Relaxed structures from a DFT study of these cases:
- tetrakis(dimethylamido)hafnium adsorbed on a full inhibitor layer of bis(dimethylamino)dimethylsilane (bound by SiMe2(NMe2)2 + H* → SiC4H12N* + C2H7N; 2.0 per nm²) on β-Si3N4(0001) with 6.0 OH and 6.0 NH per nm²
- the reaction O-H* + Hf(NMe2)4 → O-Hf(NMe2)3* + HNMe2 (Hf(NMe2)4 = tetrakis(dimethylamido)hafnium) at a full inhibitor layer of bis(dimethylamino)dimethylsilane (bound by SiMe2(NMe2)2 + H* → SiC4H12N* + C2H7N; 2.0 per nm²) on β-Si3N4(0001) with 6.0 OH and 6.0 NH per nm²
- the reaction O-[C4H12NSi]* + Hf(NMe2)4 → O-Hf(NMe2)3* + [C4H12NSi]NMe2 (Hf(NMe2)4 = tetrakis(dimethylamido)hafnium) at a full inhibitor layer of bis(dimethylamino)dimethylsilane (bound by SiMe2(NMe2)2 + H* → SiC4H12N* + C2H7N; 2.0 per nm²) on β-Si3N4(0001) with 6.0 OH and 6.0 NH per nm²
- the reaction N-H* + Hf(NMe2)4 → N-Hf(NMe2)3* + HNMe2 (Hf(NMe2)4 = tetrakis(dimethylamido)hafnium) at a full inhibitor layer of bis(dimethylamino)dimethylsilane (bound by SiMe2(NMe2)2 + H* → SiC4H12N* + C2H7N; 2.0 per nm²) on β-Si3N4(0001) with 6.0 OH and 6.0 NH per nm²
- tetrakis(dimethylamido)hafnium adsorbed on a full inhibitor layer of bis(dimethylamino)dimethylsilane (bound by SiMe2(NMe2)2 + H* → SiC4H12N* + C2H7N; 2.0 per nm²), less one molecule per cell, on β-Si3N4(0001) with 6.0 OH and 6.0 NH per nm²
- the reaction O-H* + Hf(NMe2)4 → O-Hf(NMe2)3* + HNMe2 (Hf(NMe2)4 = tetrakis(dimethylamido)hafnium) at a full inhibitor layer of bis(dimethylamino)dimethylsilane (bound by SiMe2(NMe2)2 + H* → SiC4H12N* + C2H7N; 2.0 per nm²), less one molecule per cell, on β-Si3N4(0001) with 6.0 OH and 6.0 NH per nm²
- the reaction N-H* + Hf(NMe2)4 → N-Hf(NMe2)3* + HNMe2 (Hf(NMe2)4 = tetrakis(dimethylamido)hafnium) at a full inhibitor layer of bis(dimethylamino)dimethylsilane (bound by SiMe2(NMe2)2 + H* → SiC4H12N* + C2H7N; 2.0 per nm²), less one molecule per cell, on β-Si3N4(0001) with 6.0 OH and 6.0 NH per nm²
- the reaction O-[C4H12NSi]* + Hf(NMe2)4 → O-Hf(NMe2)3* + [C4H12NSi]NMe2 (Hf(NMe2)4 = tetrakis(dimethylamido)hafnium) at a full inhibitor layer of bis(dimethylamino)dimethylsilane (bound by SiMe2(NMe2)2 + H* → SiC4H12N* + C2H7N; 2.0 per nm²), less one molecule per cell, on β-Si3N4(0001) with 6.0 OH and 6.0 NH per nm²

They can include metastable forms and reference structures, such as a clean host or a free molecule. Learned potentials proposed many of the starting structures, and made any amorphous part.

A slab (C8H58N62O9Si47), relaxed in r2SCAN+rVV10 with the first 60 atoms held:
184
Lattice="13.1581 0 0 -6.5791 11.3953 0 0 0 25" pbc="T T F"
H 10.907 0.976 6
H 6.859 1.361 6
H 1.971 1.461 6
H 4.328 4.775 6
H 0.28 5.159 6
H 8.55 5.26 6
H -2.251 8.573 6
H 6.859 8.958 6
H 1.971 9.058 6
H 4.546 1.866 6.36
H -0.657 2.727 6.36
H 9.269 3.005 6.359
H -2.033 5.664 6.36
H 5.922 6.525 6.36
H 2.689 6.803 6.359
H 4.546 9.463 6.36
H -0.657 10.323 6.36
H -3.89 10.602 6.359
N 8.772 0 7.197
Si 10.487 0.212 7.197
Si 7.731 1.379 7.197
Si 1.52 2.207 7.197
N -0.203 2.392 7.197
N 4.609 2.426 7.197
N 8.752 2.779 7.197
N 2.193 3.798 7.197
Si 3.908 4.011 7.197
Si 1.152 5.177 7.197
Si 8.099 6.006 7.197
N -1.97 6.225 7.197
N 6.376 6.191 7.197
N 2.173 6.577 7.197
N -4.386 7.597 7.197
Si -2.672 7.809 7.197
Si 7.731 8.975 7.197
Si 1.52 9.804 7.197
N -0.203 9.989 7.197
N 4.609 10.023 7.197
N -4.406 10.375 7.197
N 4.386 0 8.649
N 10.985 1.02 8.649
N 1.97 1.372 8.649
N 6.783 1.406 8.649
Si 5.059 1.591 8.649
Si -1.152 2.42 8.649
Si 9.251 3.586 8.649
N -2.193 3.799 8.649
N 4.406 4.818 8.649
N 0.203 5.205 8.649
N 8.549 5.171 8.649
Si -1.52 5.389 8.649
Si 5.427 6.218 8.649
Si 2.672 7.384 8.649
N 4.386 7.597 8.649
N -2.173 8.617 8.649
N 1.97 8.969 8.649
N 6.782 9.003 8.649
Si 5.059 9.188 8.649
Si -1.152 10.017 8.649
Si -3.908 11.183 8.649
Si 10.488 0.198 10.097
Si 7.741 1.389 10.1
Si 1.508 2.208 10.092
N -0.217 2.39 10.093
N 4.623 2.416 10.1
N 8.762 2.792 10.1
N 2.194 3.798 10.121
Si 3.913 4.001 10.101
Si 1.16 5.186 10.1
Si 8.086 6.009 10.098
N -1.959 6.212 10.101
N 6.359 6.192 10.097
N 2.184 6.589 10.1
N 8.77 7.597 10.115
Si -2.669 7.799 10.097
Si 7.739 8.986 10.102
Si 1.503 9.804 10.097
N -0.221 9.994 10.098
N 4.616 10.008 10.102
N -4.393 10.387 10.099
N 2.19 11.391 10.117
N 10.966 1.012 11.547
N 1.971 1.379 11.533
N 8.548 5.186 11.543
N -2.19 8.616 11.541
N 1.937 8.968 11.549
N 6.805 1.421 11.556
Si 5.085 1.59 11.562
Si -1.164 2.404 11.551
Si 9.251 3.614 11.558
N 4.397 4.809 11.556
N 0.223 5.209 11.556
Si -1.501 5.39 11.569
Si 5.425 6.208 11.566
Si 2.667 7.401 11.561
N 6.802 9.026 11.556
Si 5.083 9.187 11.569
Si -1.168 10.003 11.558
Si -3.907 11.197 11.559
N 4.391 0.004 11.664
N -2.189 3.797 11.655
N 4.385 7.599 11.667
N -0.137 2.402 12.906
N 6.451 6.217 12.92
N -1.978 6.286 12.933
Si 10.47 0.227 13.004
Si 7.726 1.37 13.026
Si 1.544 2.209 12.989
N 4.586 2.456 12.951
N 8.751 2.748 12.973
Si 3.91 4.013 13.01
Si 1.147 5.139 13.009
Si 8.14 6.024 13.014
N 2.173 6.523 12.971
Si -2.681 7.825 13.014
Si 7.718 8.956 13.033
Si 1.537 9.817 13.008
N -0.168 10.019 12.963
N 4.57 10.065 12.951
N -4.408 10.344 12.98
N 8.767 0.002 13.141
N 2.206 3.788 13.158
N -4.377 7.611 13.151
H 9.531 2.663 13.622
H 2.958 6.435 13.613
H -3.618 10.217 13.614
H -0.485 10.724 13.626
H 4.275 1.831 13.688
H -0.596 2.751 13.735
H 4.277 9.444 13.699
H -1.925 5.769 13.802
H 6.012 6.594 13.751
H 1.869 0.398 14.135
H 8.426 4.224 14.175
H 1.838 8.02 14.192
H -1.294 8.98 14.232
O 10.94 1.111 14.292
O 2.005 1.353 14.309
O 4.377 4.865 14.316
O 0.157 5.153 14.329
O 8.596 5.17 14.334
O -2.219 8.696 14.322
O 2.023 8.967 14.322
O 6.803 1.31 14.372
O 6.786 8.935 14.371
H 6.28 2.09 14.637
H 6.298 9.744 14.606
H 0.552 4.723 15.093
H 3.55 2.08 15.848
H 0.312 2.274 15.821
Si 11.326 1.005 15.888
Si 4.703 4.678 15.919
H -1.106 3.342 15.998
H 6.917 5.795 15.965
H 5.598 6.95 16.017
H 3.654 9.83 16.012
N 5.369 3.099 16.231
N 5.489 10.866 16.221
H 4.914 1.044 16.272
C -0.661 2.389 16.304
H 8.954 0.546 16.435
C 5.929 5.98 16.393
H 5.052 8.821 16.395
C 4.432 2.005 16.484
H 2.368 4.099 16.511
H 2.612 5.853 16.541
H 0.863 0.153 16.624
C 4.578 9.785 16.592
H 9.366 2.236 16.691
C 9.73 1.213 16.817
H 7.289 3.728 16.835
C 3.067 4.891 16.795
H 7.201 9.812 16.821
H 6.991 1.992 16.958
C 6.739 10.792 16.973
C 6.542 2.979 17.094
H -0.499 2.438 17.384
H 4.096 1.983 17.531
H 6.035 6.066 17.477
H 4.312 9.813 17.66
H 9.847 1.032 17.888
H 3.178 4.855 17.882
H 6.586 10.929 18.054
H 6.293 3.089 18.16

A slab (C16H82HfN66O9Si47), relaxed in r2SCAN+rVV10 with the first 60 atoms held:
221
Lattice="13.1581 0 0 -6.5791 11.3953 0 0 0 30" pbc="T T F"
H 10.907 0.976 6
H 6.859 1.361 6
H 1.971 1.461 6
H 4.328 4.775 6
H 0.28 5.159 6
H 8.55 5.26 6
H -2.251 8.573 6
H 6.859 8.958 6
H 1.971 9.058 6
H 4.546 1.866 6.36
H -0.657 2.727 6.36
H 9.269 3.005 6.359
H -2.033 5.664 6.36
H 5.922 6.525 6.36
H 2.689 6.803 6.359
H 4.546 9.463 6.36
H -0.657 10.323 6.36
H -3.89 10.602 6.359
N 8.772 0 7.197
Si 10.487 0.212 7.197
Si 7.731 1.379 7.197
Si 1.52 2.207 7.197
N -0.203 2.392 7.197
N 4.609 2.426 7.197
N 8.752 2.779 7.197
N 2.193 3.798 7.197
Si 3.908 4.011 7.197
Si 1.152 5.177 7.197
Si 8.099 6.006 7.197
N -1.97 6.225 7.197
N 6.376 6.191 7.197
N 2.173 6.577 7.197
N -4.386 7.597 7.197
Si -2.672 7.809 7.197
Si 7.731 8.975 7.197
Si 1.52 9.804 7.197
N -0.203 9.989 7.197
N 4.609 10.023 7.197
N -4.406 10.375 7.197
N 4.386 0 8.649
N 10.985 1.02 8.649
N 1.97 1.372 8.649
N 6.783 1.406 8.649
Si 5.059 1.591 8.649
Si -1.152 2.42 8.649
Si 9.251 3.586 8.649
N -2.193 3.799 8.649
N 4.406 4.818 8.649
N 0.203 5.205 8.649
N 8.549 5.171 8.649
Si -1.52 5.389 8.649
Si 5.427 6.218 8.649
Si 2.672 7.384 8.649
N 4.386 7.597 8.649
N -2.173 8.617 8.649
N 1.97 8.969 8.649
N 6.782 9.003 8.649
Si 5.059 9.188 8.649
Si -1.152 10.017 8.649
Si -3.908 11.183 8.649
N 8.778 0.006 10.11
Si 10.498 0.202 10.109
Si 7.739 1.385 10.093
Si 1.509 2.207 10.095
N -0.217 2.387 10.101
N 4.62 2.421 10.095
N 8.75 2.792 10.096
N 2.187 3.798 10.129
Si 3.905 4.006 10.105
Si 1.139 5.181 10.119
Si 8.087 6.012 10.09
N -1.95 6.198 10.128
N 6.362 6.183 10.089
N 2.169 6.579 10.094
N -4.377 7.598 10.118
Si -2.651 7.781 10.093
Si 7.75 8.989 10.093
Si 1.515 9.812 10.093
N -0.213 10.011 10.09
N 4.635 10.02 10.093
N -4.389 10.394 10.1
N 1.989 1.397 11.545
N 6.796 1.413 11.548
Si 9.243 3.614 11.542
N 8.538 5.188 11.542
Si 5.402 6.217 11.54
Si 2.665 7.412 11.539
N -2.161 8.611 11.534
N 1.946 8.983 11.527
N 6.824 9.027 11.548
Si 5.099 9.163 11.537
Si -1.159 10.014 11.537
N 10.986 0.989 11.589
Si 5.074 1.6 11.555
Si -1.168 2.405 11.558
N 10.948 3.78 11.621
N 4.386 4.811 11.569
N 0.209 5.16 11.598
N 4.383 7.6 11.579
Si -3.904 11.21 11.555
N 4.395 0.005 11.664
Si -1.52 5.387 11.661
N -0.167 2.388 12.938
N 4.537 2.461 12.93
N 6.43 6.296 12.88
N 2.185 6.561 12.934
Si -2.599 7.697 12.946
N 4.557 9.973 12.929
Si 10.493 0.139 13.017
Si 7.734 1.349 13.001
Si 1.522 2.237 12.999
N 8.722 2.761 12.973
Si 3.887 4.038 13.034
Si 1.162 5.23 13.04
Si 8.101 6.043 12.984
Si 7.755 8.931 13.012
Si 1.577 9.775 13.032
N -0.176 10.012 12.982
N -4.393 10.338 12.975
N 8.783 0.004 13.107
N -1.946 6.181 13.087
N 2.168 3.826 13.207
N -4.313 7.591 13.164
H 9.515 2.677 13.602
H 4.153 9.325 13.601
H -3.599 10.238 13.604
H -0.425 10.817 13.56
H 4.268 1.833 13.679
H -0.639 1.994 13.745
H 5.976 6.609 13.729
H 2.202 7.234 13.717
H -1.03 9.039 13.809
H -1.868 4.018 13.98
H 8.223 4.147 14.007
H 1.824 0.4 14.117
O -1.822 8.486 14.221
O 6.797 1.238 14.333
O 1.925 1.354 14.325
O 8.318 5.086 14.305
O 2.048 8.925 14.271
O 11.09 0.8 14.413
O 4.463 4.744 14.391
O 6.852 8.841 14.352
O 0.352 5.456 14.544
H 6.242 1.978 14.665
H 6.267 9.564 14.661
C -1.988 3.737 15.018
H 10.557 2.842 15.1
H 9.745 5.106 15.11
H 0.909 5.021 15.207
H 0.786 8.593 15.199
H -1.01 3.498 15.42
H 3.55 9.161 15.633
H -2.879 9.74 15.565
N -2.632 4.837 15.734
Hf -1.449 6.811 15.657
H 4.979 8.138 15.716
H 3.53 1.71 15.791
H -4.503 9.092 15.789
Si 11.2 0.321 16.002
Si 4.669 4.331 15.963
H -0.975 10.01 15.971
H 2.292 11.022 15.979
H 4.925 0.677 16.122
H 6.736 5.657 16.145
N 0.28 8.324 16.087
N 5.352 2.731 16.17
H 2.322 3.625 16.241
C 4.47 8.984 16.189
C -3.514 9.185 16.245
N 5.342 10.15 16.186
H 2.046 7.22 16.252
C 4.433 1.616 16.394
H 0.075 1.693 16.487
C 9.456 0.287 16.624
H 8.994 1.273 16.56
N -2.961 7.875 16.577
C -0.236 9.587 16.645
H 2.542 5.32 16.721
C 5.824 5.555 16.74
H 7.287 3.312 16.761
H 9.556 3.311 16.827
C 2.986 4.325 16.758
H 5.352 6.535 16.801
H 0.573 10.311 16.765
H 6.938 1.587 16.903
H -0.07 4.288 16.942
C 1.426 7.856 16.884
H 6.885 8.971 16.942
C 12.284 1.47 16.984
C 6.521 2.588 17.032
C 9.857 4.353 16.955
H -5.931 10.697 16.973
H 8.961 4.941 17.131
C 6.445 9.953 17.119
H -1.378 2.406 17.205
H 2.037 8.707 17.187
H 4.212 8.691 17.217
H -3.625 9.783 17.162
H 4.132 1.538 17.45
H 8.366 7.167 17.37
N -0.879 6.142 17.568
H -0.711 9.421 17.612
C -3.764 7.388 17.692
H 2.807 11.332 17.657
H 3.026 4.023 17.808
H 10.506 4.429 17.824
C -0.2 4.897 17.838
H 6.101 5.26 17.755
H 1.108 7.305 17.76
H 12.514 0.998 17.941
H 6.278 2.718 18.099
H -3.339 6.497 18.136
H 6.113 9.989 18.168
H 0.801 5.064 18.265
H -3.838 8.152 18.481
H -0.738 4.273 18.572
H -1.464 7.824 18.694
C -0.983 6.857 18.823
H -0.002 7.025 19.3
H -1.572 6.281 19.557

A slab (C14H75HfN65O9Si47), relaxed in r2SCAN+rVV10 with the first 60 atoms held:
211
Lattice="13.1581 0 0 -6.5791 11.3953 0 0 0 30" pbc="T T F"
H 10.907 0.976 6
H 6.859 1.361 6
H 1.971 1.461 6
H 4.328 4.775 6
H 0.28 5.159 6
H 8.55 5.26 6
H -2.251 8.573 6
H 6.859 8.958 6
H 1.971 9.058 6
H 4.546 1.866 6.36
H -0.657 2.727 6.36
H 9.269 3.005 6.359
H -2.033 5.664 6.36
H 5.922 6.525 6.36
H 2.689 6.803 6.359
H 4.546 9.463 6.36
H -0.657 10.323 6.36
H -3.89 10.602 6.359
N 8.772 0 7.197
Si 10.487 0.212 7.197
Si 7.731 1.379 7.197
Si 1.52 2.207 7.197
N -0.203 2.392 7.197
N 4.609 2.426 7.197
N 8.752 2.779 7.197
N 2.193 3.798 7.197
Si 3.908 4.011 7.197
Si 1.152 5.177 7.197
Si 8.099 6.006 7.197
N -1.97 6.225 7.197
N 6.376 6.191 7.197
N 2.173 6.577 7.197
N -4.386 7.597 7.197
Si -2.672 7.809 7.197
Si 7.731 8.975 7.197
Si 1.52 9.804 7.197
N -0.203 9.989 7.197
N 4.609 10.023 7.197
N -4.406 10.375 7.197
N 4.386 0 8.649
N 10.985 1.02 8.649
N 1.97 1.372 8.649
N 6.783 1.406 8.649
Si 5.059 1.591 8.649
Si -1.152 2.42 8.649
Si 9.251 3.586 8.649
N -2.193 3.799 8.649
N 4.406 4.818 8.649
N 0.203 5.205 8.649
N 8.549 5.171 8.649
Si -1.52 5.389 8.649
Si 5.427 6.218 8.649
Si 2.672 7.384 8.649
N 4.386 7.597 8.649
N -2.173 8.617 8.649
N 1.97 8.969 8.649
N 6.782 9.003 8.649
Si 5.059 9.188 8.649
Si -1.152 10.017 8.649
Si -3.908 11.183 8.649
N 8.777 0.003 10.102
Si 10.494 0.2 10.101
Si 7.744 1.387 10.092
Si 1.507 2.206 10.092
N -0.22 2.383 10.106
N 4.621 2.421 10.093
N 8.758 2.795 10.101
N 2.19 3.795 10.12
Si 3.908 4.005 10.1
Si 1.148 5.178 10.097
Si 8.089 6.007 10.1
N -1.956 6.197 10.134
N 6.364 6.186 10.095
N 2.178 6.575 10.091
N -4.383 7.599 10.122
Si -2.66 7.783 10.088
Si 7.742 8.989 10.098
Si 1.514 9.809 10.097
N -0.214 10.004 10.093
N 4.624 10.013 10.1
N -4.39 10.389 10.098
N 1.983 1.385 11.532
N 6.798 1.411 11.541
Si 2.664 7.404 11.543
N -2.176 8.616 11.526
N 1.942 8.973 11.532
Si -1.165 10.016 11.536
N 10.977 0.989 11.573
Si 5.082 1.6 11.551
Si -1.163 2.395 11.573
Si 9.25 3.609 11.559
N 4.392 4.815 11.555
N 0.208 5.147 11.557
N 8.559 5.192 11.553
Si 5.415 6.214 11.555
N 4.386 7.6 11.612
N 6.809 9.041 11.555
Si 5.082 9.174 11.557
Si -3.902 11.204 11.552
N 4.394 0.008 11.654
N 10.96 3.779 11.664
Si -1.512 5.38 11.653
N -0.141 2.352 12.947
N 4.573 2.464 12.929
N 6.442 6.246 12.908
N 2.16 6.543 12.923
Si -2.651 7.745 12.94
Si 10.443 0.174 13.004
Si 7.731 1.348 12.997
Si 1.552 2.213 12.992
N 8.742 2.737 12.971
Si 3.908 4.029 13.013
Si 1.193 5.173 12.961
Si 8.122 6.014 13.024
Si 7.741 8.944 13.019
Si 1.541 9.745 13.047
N -0.206 10 12.992
N 4.552 9.997 12.982
N -4.377 10.327 12.967
N -1.903 6.235 13.085
N 2.163 11.366 13.083
N 2.197 3.8 13.154
N -4.347 7.598 13.165
H 9.527 2.66 13.614
H 4.013 9.362 13.581
H -3.593 10.244 13.609
H -0.444 10.814 13.562
H 4.291 1.842 13.679
H 5.976 6.564 13.749
H 2.173 7.209 13.715
H -0.663 2.255 13.81
H -1.12 9.064 13.846
H 8.361 4.185 14.135
H 1.892 0.439 14.199
O -1.921 8.527 14.241
H 5.981 9.534 14.157
O 6.796 1.275 14.335
O 2.077 1.39 14.311
O 8.504 5.129 14.341
O 2.004 8.872 14.277
O 6.767 8.978 14.33
O 10.898 0.984 14.351
O 4.435 4.779 14.354
O 0.288 5.267 14.394
H 6.34 2.073 14.685
H 0.74 4.766 15.087
Hf -1.395 6.529 15.243
H 0.686 8.461 15.209
H 0.135 1.348 15.813
H 8.186 0.226 15.937
H 3.972 1.648 15.936
H 9.122 2.722 15.919
Si 4.652 4.461 15.942
H -3.288 9.128 15.864
Si 10.556 0.805 15.977
H 10.762 3.313 15.959
H -0.122 3.468 15.983
N 0.179 8.016 16.023
H 2.558 10.15 15.987
H 6.384 6.219 16.07
H 1.904 6.836 16.062
H 8.345 8.261 16.056
H -5.863 11.112 16.121
N 5.585 2.998 16.215
H 2.47 3.351 16.212
H -1.207 9.596 16.249
N -3.085 7.06 16.29
C 10.098 2.562 16.383
C -3.78 8.333 16.417
C 2.495 11.167 16.379
C 0.101 0.53 16.529
H 5.495 0.917 16.463
H 4.796 6.814 16.529
C 4.842 1.788 16.579
C 5.481 5.967 16.631
N 11.903 0.081 16.747
H 7.396 3.951 16.727
C 2.996 4.162 16.721
H 2.378 5.056 16.677
H 8.277 6.05 16.661
N -0.931 5.239 16.842
C 1.327 7.445 16.754
C -0.423 9.107 16.821
H 7.353 2.205 17.009
C -0.294 3.942 16.953
H 9.719 5.099 16.993
C 6.768 3.126 17.063
C 9.294 6.097 17.054
H 1.98 8.25 17.103
H 5.903 9.484 17.099
H 0.341 9.842 17.082
H 9.98 2.766 17.45
H 0.578 0.875 17.46
H -0.913 3.236 17.521
H 0.662 4.003 17.485
H -3.828 8.632 17.478
H 2.366 11.141 17.466
H 4.493 1.811 17.622
H 0.996 6.847 17.598
H 4.268 9.889 17.641
C 5.284 10.27 17.552
H 5.753 5.876 17.684
H -0.862 8.703 17.734
H 3.092 3.884 17.774
H 6.511 3.292 18.121
H 9.224 6.391 18.113
C -1.17 5.673 18.212
H -1.61 6.667 18.248
H 5.669 10.455 18.564
H -1.844 4.983 18.741
H -0.231 5.685 18.79
